Relaxed structures from a DFT study of the Si vacancy at the C core of the basal 90° Shockley partial in SiC (P63mc)

They can include metastable forms and reference structures, such as a clean host or a free molecule. Learned potentials proposed many of the starting structures, and made any amorphous part.

The defect in the dipole's cell (C448Si447), relaxed in r2SCAN:
895
Lattice="19.5304 -20.1947 -1.4829 17.7455 20.1947 1.5496 0 0 12.3107" pbc="T T T"
C 19.106 -17.971 -0.021
Si 20.904 -17.349 -0.017
C 20.986 -15.456 0.001
C 15.689 -15.422 -0.007
Si 17.464 -14.801 0.001
Si 22.779 -14.836 0.007
C 17.498 -12.907 0.018
C 22.816 -12.93 0.026
Si 15.735 -12.272 0.017
Si 21.043 -12.291 0.025
Si 26.39 -12.333 0.04
C 10.426 -10.404 0.029
C 15.733 -10.391 0.032
C 21.052 -10.395 0.039
C 26.399 -10.411 0.048
Si 13.959 -9.769 0.032
Si 19.272 -9.761 0.039
Si 24.62 -9.757 0.047
C 8.644 -7.934 0.028
C 13.935 -7.889 0.046
C 29.971 -7.83 0.049
Si 10.408 -7.321 0.046
C 31.811 -5.318 0.032
Si 28.178 -4.577 0.036
C 33.737 -2.81 0.005
C 28.168 -2.602 0.003
Si 5.361 -2.215 -0.024
Si 31.968 -2.149 -0.015
C 9.786 -0.495 -0.011
C 19.248 -7.864 0.053
C 24.615 -7.838 0.06
Si 15.692 -7.253 0.051
Si 21.021 -7.233 0.059
Si 26.398 -7.183 0.063
C 10.391 -5.458 0.065
C 15.636 -5.369 0.067
C 20.965 -5.34 0.077
C 26.382 -5.26 0.077
Si 6.927 -4.838 0.051
Si 12.124 -4.795 0.065
Si 17.385 -4.724 0.073
Si 22.735 -4.695 0.087
C 6.993 -2.982 0.095
C 12.059 -2.911 0.084
C 17.264 -2.831 0.089
C 22.617 -2.8 0.115
Si 10.299 -2.351 0.079
Si 15.463 -2.215 0.087
Si 20.788 -2.187 0.104
Si 26.223 -2.075 0.128
C 15.221 -0.331 0.101
C 20.571 -0.303 0.121
Si 13.376 0.276 0.107
Si 18.763 0.324 0.103
Si 24.045 0.371 0.186
C 25.84 -0.219 0.295
C 29.622 -0.193 1.307
C 2.928 -0.32 1.433
Si 4.744 0.303 1.426
Si 31.413 0.388 1.432
Si 18.249 -17.334 1.522
C 23.655 -15.479 1.546
C 18.331 -15.442 1.538
Si 14.833 -14.773 1.534
Si 20.114 -14.816 1.544
C 4.423 -2.869 1.5
C 30.999 -2.758 1.537
Si 2.704 -2.213 1.487
Si 34.671 -2.184 1.539
Si 29.208 -2.05 1.503
C 34.884 -0.291 1.5
Si 36.689 0.333 1.516
C 4.911 2.179 1.471
C 31.587 2.277 1.504
Si 6.749 2.707 1.472
Si 33.362 2.884 1.521
Si 28.166 3.025 1.527
C 6.82 4.63 1.494
C 28.178 4.874 1.544
Si 8.62 5.253 1.54
Si 29.948 5.457 1.543
C 8.635 7.195 1.541
C 12.204 9.77 1.544
Si 10.427 10.431 1.538
C 15.8 12.311 1.535
Si 17.585 12.934 1.538
Si 12.24 12.973 1.529
C 17.645 14.827 1.523
Si 14.099 15.486 1.513
Si 19.436 15.456 1.527
C 19.558 17.352 1.5
Si 17.815 17.997 1.491
C 25.49 -12.964 1.573
C 14.855 -12.889 1.553
C 20.152 -12.916 1.561
Si 13.089 -12.263 1.554
Si 18.383 -12.283 1.56
Si 23.715 -12.306 1.569
C 13.083 -10.395 1.568
C 18.387 -10.394 1.574
C 23.726 -10.399 1.583
Si 11.308 -9.791 1.568
Si 16.611 -9.761 1.574
Si 21.943 -9.76 1.582
Si 27.29 -9.758 1.59
C 11.294 -7.925 1.578
C 16.584 -7.871 1.587
C 21.927 -7.855 1.596
C 27.294 -7.826 1.598
Si 7.768 -7.339 1.568
Si 13.047 -7.284 1.585
Si 18.349 -7.241 1.593
Si 23.706 -7.214 1.602
Si 29.078 -7.175 1.587
C 7.777 -5.485 1.577
C 13.006 -5.409 1.601
C 18.29 -5.353 1.609
C 23.663 -5.314 1.62
C 29.091 -5.239 1.577
Si 9.513 -4.84 1.601
Si 14.741 -4.744 1.607
Si 20.049 -4.714 1.618
Si 30.923 -4.66 1.568
Si 25.444 -4.648 1.626
C 9.502 -2.955 1.635
C 14.628 -2.851 1.623
C 19.926 -2.82 1.637
Si 12.833 -2.256 1.63
Si 18.115 -2.199 1.629
C 12.45 -0.386 1.645
C 17.903 -0.314 1.637
Si 16.082 0.309 1.632
C 10.48 2.072 1.581
C 15.932 2.202 1.611
C 21.249 2.231 1.631
C 26.43 2.393 1.636
Si 12.285 2.753 1.594
Si 17.697 2.837 1.614
Si 22.986 2.879 1.637
C 12.226 4.657 1.573
C 17.613 4.726 1.596
C 22.921 4.764 1.607
Si 14.013 5.325 1.58
Si 19.378 5.367 1.599
Si 24.663 5.436 1.597
C 13.988 7.234 1.567
C 19.339 7.26 1.582
C 24.643 7.307 1.583
C 29.952 7.327 1.562
Si 12.199 7.854 1.556
Si 17.558 7.881 1.574
Si 22.869 7.901 1.584
Si 28.178 7.931 1.567
C 17.55 9.773 1.559
C 22.857 9.774 1.573
Si 15.776 10.408 1.551
Si 21.088 10.402 1.566
Si 26.396 10.395 1.578
C 21.099 12.288 1.553
Si 22.87 12.894 1.561
C 22.907 14.768 1.553
C 25.349 -2.747 1.663
Si 7.777 -2.256 1.652
Si 23.484 -2.157 1.659
C 23.216 -0.278 1.71
Si 10.503 0.179 1.67
Si 21.416 0.339 1.665
Si 26.623 0.546 1.878
Si 7.322 -0.024 2.776
Si 28.833 0.551 2.809
C 5.486 -0.394 2.974
C 32.241 -0.261 2.985
Si 2.071 0.318 2.993
Si 34.041 0.35 3.035
C 7.661 1.993 2.951
C 2.234 2.208 3.008
C 29.008 2.398 3.045
Si 4.042 2.821 3.011
Si 5.931 5.308 3.034
C 16.896 17.364 3.035
C 19.106 -17.972 3.063
Si 20.904 -17.351 3.071
C 20.987 -15.456 3.083
C 15.689 -15.422 3.071
Si 17.464 -14.801 3.079
Si 22.78 -14.835 3.089
C 17.499 -12.907 3.095
C 22.817 -12.929 3.106
Si 15.735 -12.272 3.095
Si 21.043 -12.291 3.103
Si 26.39 -12.331 3.119
C 10.427 -10.406 3.105
C 15.733 -10.392 3.109
C 21.052 -10.395 3.117
C 26.398 -10.409 3.127
Si 13.96 -9.771 3.109
Si 19.272 -9.761 3.116
Si 24.619 -9.756 3.125
C 8.646 -7.945 3.107
C 13.935 -7.892 3.121
C 19.248 -7.864 3.13
C 24.615 -7.837 3.138
C 29.971 -7.829 3.127
Si 10.41 -7.331 3.113
Si 15.691 -7.254 3.128
Si 21.021 -7.233 3.137
Si 26.398 -7.183 3.14
C 10.395 -5.473 3.125
C 15.637 -5.37 3.142
C 31.812 -5.318 3.11
Si 6.916 -4.869 3.105
Si 12.127 -4.803 3.145
Si 17.385 -4.725 3.149
Si 28.178 -4.577 3.114
C 6.955 -3.026 3.123
C 33.738 -2.81 3.084
C 28.169 -2.602 3.08
Si 5.278 -2.284 3.058
Si 31.969 -2.149 3.063
C 13.228 2.164 3.138
C 34.208 2.24 3.059
Si 9.517 2.646 3.094
Si 15.009 2.812 3.141
Si 30.767 2.947 3.05
C 9.516 4.594 3.091
C 14.93 4.706 3.123
C 20.275 4.74 3.142
C 25.545 4.836 3.137
C 30.812 4.821 3.077
Si 11.311 5.279 3.106
Si 16.706 5.352 3.128
Si 22.03 5.385 3.142
Si 27.3 5.472 3.094
C 11.306 7.207 3.096
C 16.669 7.251 3.114
C 21.996 7.271 3.125
C 27.294 7.334 3.104
Si 9.528 7.851 3.081
Si 14.883 7.871 3.104
Si 20.219 7.886 3.119
Si 25.52 7.92 3.118
C 9.535 9.778 3.076
C 14.881 9.771 3.09
C 20.206 9.769 3.105
C 25.511 9.782 3.117
Si 13.103 10.413 3.081
Si 18.437 10.405 3.097
Si 23.738 10.393 3.112
C 13.125 12.326 3.07
C 18.455 12.301 3.081
C 23.739 12.267 3.103
Si 14.919 12.945 3.07
Si 20.231 12.92 3.087
C 14.975 14.841 3.056
C 20.284 14.81 3.073
Si 22.064 15.424 3.077
Si 16.778 15.466 3.058
C 20.965 -5.34 3.154
C 26.382 -5.26 3.155
Si 22.735 -4.695 3.164
C 12.062 -2.919 3.171
C 17.265 -2.832 3.164
C 22.617 -2.8 3.192
Si 10.296 -2.376 3.209
Si 15.464 -2.216 3.161
Si 20.788 -2.187 3.179
Si 26.224 -2.075 3.206
C 15.209 -0.333 3.165
C 20.57 -0.303 3.196
Si 13.354 0.272 3.179
Si 18.762 0.324 3.174
C 18.604 2.216 3.156
C 23.866 2.262 3.183
Si 20.356 2.853 3.163
Si 25.569 2.974 3.172
Si 24.045 0.371 3.263
C 9.803 -0.554 3.434
C 25.84 -0.219 3.373
C 8.264 -0.589 4.21
C 29.622 -0.193 4.384
C 2.9 -0.322 4.542
Si 4.709 0.285 4.518
Si 31.414 0.388 4.51
C 4.927 2.171 4.539
Si 6.775 2.722 4.514
C 18.007 19.89 4.542
Si 18.247 -17.333 4.602
C 23.664 -15.484 4.626
C 18.33 -15.441 4.616
Si 14.832 -14.773 4.612
Si 20.113 -14.815 4.623
C 14.855 -12.889 4.631
C 20.152 -12.915 4.639
Si 13.09 -12.264 4.631
Si 18.383 -12.283 4.637
Si 23.717 -12.307 4.648
C 13.084 -10.396 4.646
Si 11.309 -9.793 4.645
Si 7.764 -7.35 4.645
C 7.777 -5.5 4.645
Si 30.924 -4.66 4.645
C 4.404 -2.89 4.599
C 30.999 -2.758 4.615
Si 7.874 -2.416 4.596
Si 2.693 -2.216 4.579
Si 34.671 -2.185 4.62
Si 29.208 -2.05 4.581
C 34.886 -0.291 4.583
Si 36.692 0.332 4.604
C 31.587 2.277 4.582
Si 33.362 2.884 4.599
Si 28.166 3.025 4.605
C 6.824 4.644 4.564
C 28.178 4.874 4.622
Si 8.626 5.269 4.616
Si 29.948 5.457 4.621
C 8.637 7.205 4.619
C 13.992 7.238 4.644
C 29.953 7.327 4.64
Si 12.203 7.86 4.632
Si 28.179 7.93 4.644
C 12.205 9.774 4.621
C 17.549 9.772 4.636
Si 10.428 10.433 4.615
Si 15.775 10.408 4.627
Si 21.086 10.398 4.643
C 15.798 12.31 4.613
C 21.093 12.282 4.63
Si 17.582 12.932 4.617
Si 22.863 12.885 4.637
Si 12.241 12.973 4.606
C 17.641 14.825 4.602
C 22.891 14.757 4.628
Si 14.099 15.486 4.591
Si 19.43 15.452 4.607
C 19.548 17.35 4.585
Si 17.807 17.995 4.573
C 25.494 -12.968 4.654
C 18.387 -10.393 4.652
C 23.727 -10.399 4.661
Si 16.611 -9.762 4.651
Si 21.943 -9.76 4.659
Si 27.29 -9.756 4.668
C 11.294 -7.928 4.653
C 16.584 -7.872 4.665
C 21.927 -7.855 4.673
C 27.294 -7.825 4.676
Si 13.048 -7.289 4.662
Si 18.349 -7.242 4.671
Si 23.706 -7.214 4.68
Si 29.078 -7.174 4.665
C 13.012 -5.417 4.678
C 18.29 -5.354 4.686
C 23.663 -5.313 4.697
C 29.091 -5.238 4.655
Si 9.538 -4.912 4.682
Si 14.746 -4.748 4.685
Si 20.05 -4.714 4.695
Si 25.444 -4.648 4.704
C 9.556 -3.085 4.724
C 14.645 -2.856 4.702
C 19.928 -2.82 4.714
C 25.349 -2.747 4.741
Si 12.86 -2.258 4.713
Si 18.118 -2.2 4.704
Si 23.484 -2.157 4.736
C 17.908 -0.315 4.707
Si 16.09 0.309 4.698
Si 21.415 0.339 4.74
C 10.506 2.084 4.667
C 15.935 2.202 4.682
C 21.248 2.231 4.708
C 26.43 2.393 4.714
Si 12.299 2.768 4.671
Si 17.699 2.838 4.688
Si 22.986 2.879 4.715
C 12.236 4.669 4.651
C 17.614 4.727 4.672
C 22.921 4.764 4.685
Si 14.02 5.331 4.657
Si 19.379 5.367 4.676
Si 24.663 5.436 4.674
C 19.339 7.259 4.66
C 24.643 7.307 4.66
Si 17.558 7.881 4.651
Si 22.869 7.899 4.661
C 22.855 9.771 4.651
Si 26.397 10.388 4.656
C 12.552 -0.377 4.76
C 23.216 -0.278 4.787
Si 10.68 0.188 4.86
Si 26.622 0.546 4.956
Si 7.49 0.205 5.807
Si 28.832 0.551 5.887
C 5.63 -0.367 5.997
C 7.698 2.093 6.043
C 19.107 -17.969 6.14
Si 20.907 -17.348 6.146
C 15.689 -15.421 6.148
C 7.002 -2.985 6.147
Si 5.33 -2.256 6.106
Si 31.968 -2.149 6.142
C 32.24 -0.261 6.064
Si 2.084 0.318 6.093
Si 34.04 0.35 6.115
C 2.249 2.209 6.092
C 34.207 2.241 6.138
C 29.008 2.398 6.123
Si 4.069 2.814 6.09
Si 30.767 2.947 6.128
Si 5.941 5.301 6.118
C 13.125 12.328 6.148
Si 14.919 12.945 6.149
C 14.975 14.842 6.135
Si 16.778 15.466 6.139
C 16.897 17.365 6.12
C 20.988 -15.453 6.16
Si 17.463 -14.8 6.156
Si 22.783 -14.834 6.165
C 17.498 -12.906 6.173
C 22.818 -12.929 6.183
Si 15.735 -12.272 6.172
Si 21.044 -12.29 6.181
Si 26.392 -12.33 6.199
C 10.427 -10.404 6.184
C 15.733 -10.392 6.187
C 21.052 -10.394 6.195
C 26.398 -10.408 6.205
Si 13.959 -9.771 6.188
Si 19.272 -9.761 6.194
Si 24.62 -9.756 6.203
C 8.643 -7.941 6.19
C 13.935 -7.892 6.202
C 19.248 -7.864 6.208
C 24.614 -7.837 6.216
C 29.971 -7.828 6.205
Si 10.416 -7.348 6.199
Si 15.692 -7.255 6.206
Si 21.021 -7.233 6.214
Si 26.398 -7.182 6.218
C 10.41 -5.502 6.216
C 15.639 -5.372 6.222
C 20.965 -5.34 6.231
C 26.382 -5.259 6.232
C 31.812 -5.317 6.188
Si 6.93 -4.852 6.171
Si 12.138 -4.815 6.223
Si 17.388 -4.726 6.228
Si 22.735 -4.695 6.242
Si 28.178 -4.577 6.191
C 12.092 -2.936 6.246
C 17.274 -2.834 6.243
C 33.737 -2.81 6.164
C 28.168 -2.602 6.158
Si 15.479 -2.218 6.241
C 15.263 -0.332 6.247
Si 18.764 0.324 6.25
C 13.256 2.176 6.213
C 18.603 2.216 6.233
Si 9.559 2.695 6.17
Si 15.025 2.822 6.217
Si 20.355 2.853 6.241
C 9.534 4.625 6.168
C 14.94 4.714 6.201
C 20.275 4.74 6.22
C 25.545 4.836 6.214
C 30.811 4.821 6.155
Si 11.325 5.298 6.182
Si 16.712 5.356 6.206
Si 22.03 5.385 6.22
Si 27.3 5.472 6.171
C 11.313 7.22 6.173
C 16.673 7.255 6.192
C 21.996 7.271 6.203
C 27.295 7.334 6.182
Si 9.531 7.859 6.158
Si 14.886 7.875 6.181
Si 20.22 7.886 6.198
Si 25.52 7.92 6.197
C 9.536 9.783 6.154
C 14.882 9.774 6.168
C 20.206 9.769 6.184
C 25.511 9.781 6.196
Si 13.104 10.416 6.159
Si 18.436 10.404 6.175
Si 23.736 10.39 6.19
C 18.453 12.299 6.16
C 23.736 12.262 6.18
Si 20.229 12.917 6.165
C 20.279 14.804 6.153
Si 22.057 15.413 6.163
C 22.617 -2.8 6.269
Si 10.335 -2.408 6.269
Si 20.788 -2.187 6.257
Si 26.223 -2.075 6.283
C 20.571 -0.303 6.272
Si 13.447 0.283 6.258
Si 24.044 0.371 6.341
C 23.865 2.262 6.26
Si 25.569 2.974 6.25
C 9.932 -0.577 6.489
C 25.839 -0.219 6.451
C 8.399 -0.559 7.157
C 29.621 -0.193 7.462
Si 7.908 -2.361 7.634
C 2.984 -0.319 7.62
Si 4.855 0.281 7.598
Si 31.412 0.388 7.587
C 4.973 2.171 7.621
Si 6.819 2.722 7.617
C 18.014 19.892 7.635
Si 18.246 -17.331 7.677
C 23.666 -15.482 7.698
C 18.329 -15.439 7.693
Si 14.832 -14.772 7.69
Si 20.112 -14.813 7.698
C 25.496 -12.972 7.734
C 14.855 -12.889 7.708
C 20.151 -12.914 7.716
Si 13.09 -12.264 7.709
Si 18.383 -12.282 7.715
Si 23.718 -12.309 7.726
C 13.085 -10.397 7.724
C 18.387 -10.393 7.729
C 23.728 -10.4 7.738
Si 11.31 -9.795 7.727
Si 16.611 -9.762 7.729
Si 21.944 -9.76 7.737
Si 27.29 -9.756 7.747
C 11.297 -7.932 7.74
C 16.584 -7.872 7.744
Si 7.762 -7.329 7.725
Si 13.049 -7.288 7.745
Si 18.349 -7.242 7.749
Si 29.078 -7.174 7.743
C 7.776 -5.466 7.727
C 29.091 -5.238 7.733
Si 30.923 -4.66 7.723
C 4.463 -2.867 7.67
C 30.998 -2.758 7.692
Si 2.734 -2.211 7.656
Si 34.672 -2.184 7.699
Si 29.208 -2.05 7.658
C 34.885 -0.29 7.662
Si 36.692 0.334 7.685
C 10.548 2.105 7.729
C 31.586 2.278 7.66
Si 12.327 2.787 7.743
Si 33.36 2.884 7.677
Si 28.165 3.025 7.683
C 6.843 4.642 7.66
C 12.251 4.685 7.727
C 28.178 4.874 7.699
Si 8.639 5.284 7.696
Si 14.03 5.34 7.734
Si 29.947 5.457 7.698
C 8.64 7.213 7.697
C 13.997 7.245 7.722
C 19.34 7.261 7.739
C 24.643 7.307 7.739
C 29.953 7.327 7.718
Si 12.208 7.867 7.71
Si 17.56 7.883 7.73
Si 22.869 7.9 7.741
Si 28.179 7.931 7.722
C 12.207 9.779 7.7
C 17.55 9.773 7.716
C 22.856 9.772 7.731
Si 10.429 10.434 7.693
Si 15.776 10.409 7.706
Si 21.088 10.4 7.722
Si 26.395 10.39 7.737
C 15.799 12.311 7.692
C 21.097 12.286 7.707
Si 17.584 12.933 7.696
Si 22.869 12.89 7.715
Si 12.241 12.973 7.685
C 17.644 14.826 7.683
C 22.905 14.764 7.706
Si 14.099 15.486 7.67
Si 19.435 15.453 7.69
C 19.554 17.35 7.676
Si 17.812 17.996 7.661
C 21.927 -7.855 7.751
C 27.294 -7.825 7.754
Si 23.706 -7.214 7.757
C 13.013 -5.414 7.763
C 18.291 -5.354 7.765
C 23.663 -5.313 7.775
Si 9.542 -4.903 7.755
Si 14.749 -4.749 7.765
Si 20.051 -4.715 7.773
Si 25.443 -4.648 7.782
C 9.562 -3.08 7.779
C 14.653 -2.858 7.782
C 19.931 -2.821 7.793
C 25.349 -2.747 7.819
Si 12.873 -2.256 7.787
Si 18.123 -2.201 7.784
Si 23.483 -2.157 7.814
C 12.639 -0.369 7.813
C 17.921 -0.315 7.791
Si 16.113 0.312 7.784
Si 21.413 0.339 7.819
C 15.94 2.205 7.764
C 21.247 2.231 7.786
C 26.429 2.393 7.791
Si 17.702 2.84 7.768
Si 22.985 2.879 7.793
C 17.616 4.729 7.751
C 22.921 4.764 7.763
Si 19.381 5.368 7.754
Si 24.663 5.436 7.753
C 23.214 -0.278 7.865
Si 10.817 0.205 7.872
Si 26.622 0.546 8.034
Si 8.009 0.172 8.895
Si 28.831 0.551 8.965
C 5.772 -0.368 9.116
C 32.238 -0.261 9.141
C 19.107 -17.969 9.213
Si 20.907 -17.347 9.215
C 20.987 -15.453 9.234
C 15.689 -15.421 9.226
Si 17.463 -14.799 9.233
Si 22.781 -14.836 9.239
C 33.735 -2.81 9.24
C 28.168 -2.602 9.236
Si 5.376 -2.221 9.199
Si 31.967 -2.149 9.219
Si 2.112 0.32 9.154
Si 34.037 0.351 9.191
C 7.801 2.061 9.153
C 2.255 2.211 9.161
C 34.206 2.242 9.215
C 29.007 2.398 9.2
Si 9.608 2.73 9.245
Si 4.072 2.818 9.153
Si 30.766 2.947 9.206
C 9.552 4.643 9.241
C 30.811 4.821 9.233
Si 5.945 5.296 9.199
Si 27.3 5.473 9.249
C 11.317 7.226 9.25
Si 9.533 7.859 9.239
C 9.536 9.782 9.233
C 14.882 9.775 9.247
Si 13.104 10.416 9.239
C 13.126 12.328 9.227
C 18.46 12.304 9.238
Si 14.919 12.945 9.228
Si 20.237 12.925 9.243
C 14.976 14.842 9.213
C 20.297 14.814 9.231
Si 22.081 15.434 9.24
Si 16.779 15.467 9.217
C 16.897 17.365 9.2
C 17.498 -12.906 9.251
C 22.817 -12.93 9.259
Si 15.735 -12.272 9.25
Si 21.043 -12.291 9.258
Si 26.393 -12.331 9.276
C 10.426 -10.402 9.264
C 15.733 -10.392 9.265
C 21.052 -10.395 9.272
C 26.399 -10.409 9.282
Si 13.96 -9.771 9.267
Si 19.272 -9.761 9.272
Si 24.62 -9.757 9.281
C 8.643 -7.932 9.265
C 13.936 -7.891 9.282
C 19.248 -7.864 9.286
C 24.615 -7.837 9.293
C 29.971 -7.829 9.283
Si 10.414 -7.336 9.28
Si 15.693 -7.254 9.285
Si 21.021 -7.233 9.292
Si 26.398 -7.183 9.296
C 10.401 -5.486 9.298
C 15.64 -5.371 9.302
C 20.965 -5.341 9.31
C 26.382 -5.26 9.31
C 31.811 -5.317 9.266
Si 6.965 -4.785 9.271
Si 12.124 -4.794 9.298
Si 17.389 -4.726 9.307
Si 22.735 -4.695 9.32
Si 28.178 -4.577 9.269
C 7.087 -2.86 9.283
C 12.051 -2.904 9.315
C 17.275 -2.834 9.322
C 22.617 -2.8 9.348
Si 10.275 -2.337 9.315
Si 15.482 -2.216 9.321
Si 20.789 -2.187 9.337
C 15.272 -0.33 9.33
Si 13.461 0.286 9.339
Si 18.765 0.324 9.335
C 13.255 2.179 9.298
C 18.603 2.217 9.314
C 23.865 2.262 9.338
Si 15.026 2.825 9.3
Si 20.356 2.853 9.32
Si 25.569 2.974 9.328
C 14.94 4.716 9.281
C 20.276 4.74 9.298
C 25.545 4.837 9.292
Si 11.336 5.31 9.259
Si 16.713 5.357 9.285
Si 22.031 5.385 9.298
C 16.673 7.255 9.271
C 21.996 7.272 9.282
C 27.294 7.335 9.26
Si 14.887 7.877 9.261
Si 20.22 7.888 9.277
Si 25.519 7.921 9.275
C 20.208 9.773 9.264
C 25.51 9.783 9.275
Si 18.439 10.408 9.253
Si 23.737 10.397 9.269
C 23.739 12.272 9.26
Si 26.223 -2.075 9.361
C 9.907 -0.463 9.364
C 20.571 -0.303 9.354
Si 24.044 0.371 9.419
C 25.839 -0.219 9.528
C 29.621 -0.193 10.54
Si 4.854 0.302 10.637
C 4.469 -2.848 10.747
Si 2.737 -2.207 10.726
Si 29.207 -2.05 10.736
C 2.99 -0.316 10.687
C 34.885 -0.29 10.734
Si 31.411 0.388 10.665
C 4.958 2.18 10.677
C 31.586 2.278 10.737
Si 6.805 2.677 10.69
C 6.844 4.613 10.737
Si 14.098 15.486 10.747
C 19.569 17.354 10.745
Si 17.823 17.998 10.731
C 18.031 19.893 10.704
Si 18.247 -17.332 10.752
C 23.661 -15.484 10.774
C 18.329 -15.441 10.77
Si 14.832 -14.772 10.768
Si 20.112 -14.814 10.775
C 25.493 -12.971 10.806
C 14.855 -12.889 10.786
C 20.152 -12.915 10.793
Si 13.089 -12.263 10.787
Si 18.383 -12.283 10.793
Si 23.717 -12.309 10.802
C 13.083 -10.395 10.802
C 18.387 -10.393 10.807
C 23.727 -10.4 10.815
Si 11.308 -9.789 10.806
Si 16.612 -9.761 10.807
Si 21.943 -9.76 10.815
Si 27.29 -9.757 10.824
C 11.293 -7.923 10.82
C 16.585 -7.872 10.822
C 21.927 -7.855 10.829
C 27.294 -7.826 10.831
Si 7.764 -7.322 10.801
Si 13.047 -7.282 10.82
Si 18.349 -7.242 10.827
Si 23.706 -7.214 10.835
Si 29.078 -7.175 10.821
C 7.776 -5.458 10.814
C 13.007 -5.406 10.835
C 18.291 -5.354 10.844
C 29.091 -5.238 10.81
Si 9.531 -4.866 10.83
Si 14.744 -4.745 10.84
Si 30.923 -4.66 10.801
C 30.998 -2.758 10.77
Si 34.672 -2.184 10.772
Si 36.692 0.335 10.751
C 10.53 2.109 10.808
C 15.936 2.204 10.847
Si 12.316 2.783 10.829
Si 17.7 2.839 10.849
Si 33.36 2.885 10.754
Si 28.165 3.025 10.76
C 12.244 4.679 10.806
C 17.615 4.728 10.83
C 22.921 4.764 10.841
C 28.178 4.874 10.777
Si 8.634 5.266 10.773
Si 14.025 5.336 10.815
Si 19.38 5.368 10.833
Si 24.663 5.437 10.83
Si 29.947 5.457 10.777
C 8.638 7.203 10.775
C 13.994 7.242 10.801
C 19.34 7.261 10.816
C 24.643 7.308 10.817
C 29.952 7.328 10.796
Si 12.204 7.861 10.792
Si 17.559 7.883 10.809
Si 22.869 7.901 10.818
Si 28.178 7.932 10.801
C 12.206 9.775 10.78
C 17.551 9.774 10.794
C 22.857 9.775 10.808
Si 10.428 10.433 10.773
Si 15.777 10.41 10.785
Si 21.092 10.408 10.8
Si 26.394 10.396 10.813
C 15.801 12.312 10.77
C 21.108 12.299 10.786
Si 17.586 12.935 10.773
Si 22.882 12.913 10.795
Si 12.24 12.973 10.763
C 17.649 14.828 10.759
C 22.932 14.803 10.787
Si 19.442 15.457 10.764
C 23.663 -5.314 10.853
Si 20.05 -4.714 10.852
Si 25.444 -4.648 10.859
C 9.545 -3.026 10.858
C 14.639 -2.854 10.854
C 19.929 -2.82 10.872
C 25.349 -2.747 10.897
Si 12.854 -2.251 10.853
Si 18.119 -2.2 10.865
Si 23.484 -2.157 10.892
C 12.582 -0.37 10.862
C 17.913 -0.314 10.876
C 23.215 -0.278 10.943
Si 10.739 0.216 10.851
Si 16.099 0.311 10.873
Si 21.414 0.339 10.899
C 21.248 2.231 10.864
C 26.43 2.393 10.869
Si 22.986 2.879 10.871
Si 7.89 -2.29 10.961
Si 26.622 0.546 11.111
C 8.298 -0.553 11.79
Si 28.832 0.551 12.043
C 7.285 0.341 12.099
C 5.762 -0.253 12.188
C 32.239 -0.261 12.217
Si 2.086 0.322 12.213
C 2.246 2.211 12.231
Si 4.061 2.817 12.229
Si 34.039 0.35 12.266
C 7.603 1.898 12.268
C 34.207 2.241 12.291
C 29.008 2.398 12.278
Si 9.524 2.62 12.326
Si 30.767 2.947 12.283
C 9.507 4.577 12.32
C 30.811 4.821 12.31
Si 5.94 5.297 12.268
Si 11.31 5.274 12.338
Si 27.3 5.473 12.327
C 11.304 7.204 12.328
C 16.67 7.253 12.348
C 27.294 7.335 12.337
Si 9.528 7.851 12.316
Si 14.884 7.873 12.34
C 9.535 9.778 12.31
C 14.882 9.772 12.325
C 20.209 9.773 12.338
Si 13.104 10.414 12.317
Si 18.44 10.408 12.33
Si 23.738 10.399 12.345
C 13.126 12.327 12.304
C 18.461 12.305 12.315
C 23.741 12.275 12.336
Si 14.919 12.945 12.304
Si 20.239 12.928 12.321
C 14.976 14.842 12.289
C 20.3 14.818 12.307
Si 22.084 15.444 12.321
Si 16.78 15.467 12.291
C 16.898 17.365 12.269
C 13.236 2.169 12.379
C 18.603 2.217 12.392
C 23.866 2.262 12.416
Si 15.014 2.816 12.38
Si 20.356 2.853 12.398
Si 25.569 2.974 12.406
C 14.933 4.708 12.359
C 20.276 4.74 12.376
C 25.545 4.836 12.37
Si 16.708 5.353 12.364
Si 22.03 5.386 12.376
C 21.996 7.272 12.359
Si 20.22 7.888 12.353
Si 25.519 7.922 12.352
C 25.51 9.784 12.351
C 18.016 19.893 13.77
